Relaxed surfaces of CoTe3 (Pnnm)

Miller indices refer to the conventional cell with roughly a = 5.2 Å, b = 6.2 Å, c = 11.6 Å. A slab's termination, or an adsorbate's site, needn't be the most stable one. Unless it was free, the lattice is the bulk crystal's, which may come from another functional.

A (103) slab with CO2H added as an adsorbate (1 C, 12 Co, 1 H, 2 O and 36 Te atoms), relaxed in r2SCAN with the first 26 atoms held:
52
Lattice="6.3536 0 0 0 19.7359 0 0 0 21.9291" pbc="T T F"
Te 5.417 8.913 5.937
Te 4.113 18.781 5.937
Te 4.171 5.669 6.05
Te 5.36 15.537 6.05
Te 5.63 2.482 6.071
Te 3.901 12.35 6.071
Te 1.028 6.969 6.506
Te 2.149 16.837 6.506
Co 3.365 7.945 6.793
Co 6.166 17.813 6.793
Co 0.023 4.729 6.904
Co 3.154 14.597 6.904
Te 0.816 0.4 7.234
Te 2.347 3.78 7.236
Te 2.361 10.268 7.234
Te 0.83 13.647 7.236
Te 4.092 1.233 9.024
Te 5.438 11.101 9.024
Te 4.043 7.854 9.131
Te 5.487 17.722 9.131
Te 5.525 4.527 9.183
Te 4.005 14.395 9.183
Co 0.031 0.296 9.745
Co 3.208 3.562 9.685
Co 3.145 10.164 9.745
Co 6.322 13.43 9.685
Te 0.832 9.199 10.243
Te 2.306 5.875 10.295
Te 0.882 15.732 10.296
Te 2.36 19.072 10.258
Te 0.924 2.616 10.418
Te 2.26 12.493 10.411
Te 5.536 0.078 12.17
Te 3.964 3.458 12.2
Te 4.011 9.957 12.191
Te 5.539 13.305 12.207
Te 4.133 16.524 12.401
Co 6.334 9.005 12.521
Co 2.988 5.793 12.634
Co 0.169 15.653 12.622
Co 3.213 18.902 12.764
Te 5.322 6.771 12.9
Te 2.247 1.475 13.284
Te 2.184 8.066 13.371
Te 0.74 11.244 13.363
Te 0.89 17.911 13.417
Te 0.929 4.833 13.489
Te 2.265 14.732 13.473
C 3.645 18.746 14.637
O 4.658 19.55 15.087
O 3.086 18.017 15.43
H 4.765 19.35 16.033

A (103) slab with CO2H added as an adsorbate (1 C, 12 Co, 1 H, 2 O and 36 Te atoms), relaxed in r2SCAN with the first 26 atoms held:
52
Lattice="6.3536 0 0 0 19.7359 0 0 0 21.9291" pbc="T T F"
Te 5.417 8.913 5.937
Te 4.113 18.781 5.937
Te 4.171 5.669 6.05
Te 5.36 15.537 6.05
Te 5.63 2.482 6.071
Te 3.901 12.35 6.071
Te 1.028 6.969 6.506
Te 2.149 16.837 6.506
Co 3.365 7.945 6.793
Co 6.166 17.813 6.793
Co 0.023 4.729 6.904
Co 3.154 14.597 6.904
Te 0.816 0.4 7.234
Te 2.347 3.78 7.236
Te 2.361 10.268 7.234
Te 0.83 13.647 7.236
Te 4.092 1.233 9.024
Te 5.438 11.101 9.024
Te 4.043 7.854 9.131
Te 5.487 17.722 9.131
Te 5.525 4.527 9.183
Te 4.005 14.395 9.183
Co 0.031 0.296 9.745
Co 3.208 3.562 9.685
Co 3.145 10.164 9.745
Co 6.322 13.43 9.685
Te 2.303 5.887 10.298
Te 0.832 9.206 10.254
Te 0.857 15.732 10.313
Te 2.349 19.032 10.264
Te 1.002 2.535 10.444
Te 2.258 12.5 10.413
Te 5.481 0.121 12.142
Te 3.997 3.563 12.184
Te 4.012 10.004 12.192
Te 5.517 13.337 12.21
Te 4.067 16.545 12.388
Co 6.335 9.063 12.538
Co 3.009 5.859 12.632
Co 0.109 15.687 12.637
Co 3.088 18.999 12.681
Te 5.321 6.843 12.961
Te 2.112 1.588 13.107
Te 2.188 8.127 13.389
Te 0.734 11.301 13.381
Te 0.822 17.956 13.424
Te 2.211 14.798 13.539
Te 0.952 4.923 13.556
O 3.678 18.894 14.549
O 3.611 1.358 15.04
C 3.853 0.161 15.298
H 4.269 19.668 16.292

A (103) slab (12 Co and 36 Te atoms), relaxed in r2SCAN with the first 26 atoms held:
48
Lattice="6.3536 0 0 0 19.7359 0 0 0 21.9291" pbc="T T F"
Te 5.417 8.913 5.937
Te 4.113 18.781 5.937
Te 4.171 5.669 6.05
Te 5.36 15.537 6.05
Te 5.63 2.482 6.071
Te 3.901 12.35 6.071
Te 1.028 6.969 6.506
Te 2.149 16.837 6.506
Co 3.365 7.945 6.793
Co 6.166 17.813 6.793
Co 0.023 4.729 6.904
Co 3.154 14.597 6.904
Te 0.816 0.4 7.234
Te 2.347 3.78 7.236
Te 2.361 10.268 7.234
Te 0.83 13.647 7.236
Te 4.092 1.233 9.024
Te 5.438 11.101 9.024
Te 4.043 7.854 9.131
Te 5.487 17.722 9.131
Te 5.525 4.527 9.183
Te 4.005 14.395 9.183
Co 0.031 0.296 9.745
Co 3.208 3.562 9.685
Co 3.145 10.164 9.745
Co 6.322 13.43 9.685
Te 0.828 9.2 10.244
Te 2.347 19.067 10.241
Te 2.312 5.872 10.298
Te 0.865 15.742 10.294
Te 0.917 2.625 10.407
Te 2.259 12.495 10.403
Te 5.522 0.079 12.187
Te 3.987 3.457 12.198
Te 4.005 9.944 12.191
Te 5.537 13.326 12.195
Co 6.33 8.995 12.523
Co 3.199 18.863 12.517
Co 2.982 5.781 12.638
Co 0.187 15.653 12.632
Te 5.32 6.758 12.915
Te 4.201 16.628 12.908
Te 2.453 1.371 13.364
Te 2.18 8.057 13.381
Te 0.716 11.244 13.366
Te 0.994 17.925 13.371
Te 0.926 4.809 13.483
Te 2.238 14.681 13.474
